Relaxed structures: Ni5Al3 with Pt on 3 of 15 Ni sites and Pb on 4 of 9 Al sites

The cell and atoms relaxed within their starting symmetry. The learned potential PET-MAD chose the sites of any additives.

The crystal (Al5Ni12Pb4Pt3), relaxed in r2SCAN:
24
Lattice="6.3357 -0.0509 0.3333 2.7313 5.7441 -0.2334 2.609 0.9144 9.503" pbc="T T T"
Pb 6.803 4.434 0.407
Ni 4.392 5.343 0.919
Ni 4.043 1.216 1.218
Ni 2.533 3.33 1.261
Ni 6.583 2.076 1.533
Pb 8.527 5.705 2.753
Pb 4.747 3.37 2.972
Pb 2.395 1.158 3.216
Ni 7.318 3.452 3.812
Ni 2.922 3.031 5.117
Ni 5.126 4.529 5.192
Pt 7.444 5.805 5.198
Ni 7.032 1.428 5.438
Al 7.079 3.643 6.377
Ni 4.82 2.37 6.514
Al 2.726 1.067 6.617
Al 9.419 5.169 6.565
Pt 5.094 4.598 7.791
Ni 7.374 5.92 7.855
Pt 6.821 1.741 8.038
Ni 9.03 3.271 8.046
Al 4.609 2.425 9.1
Al 7.034 3.972 9.305
Ni 8.85 1.154 9.49
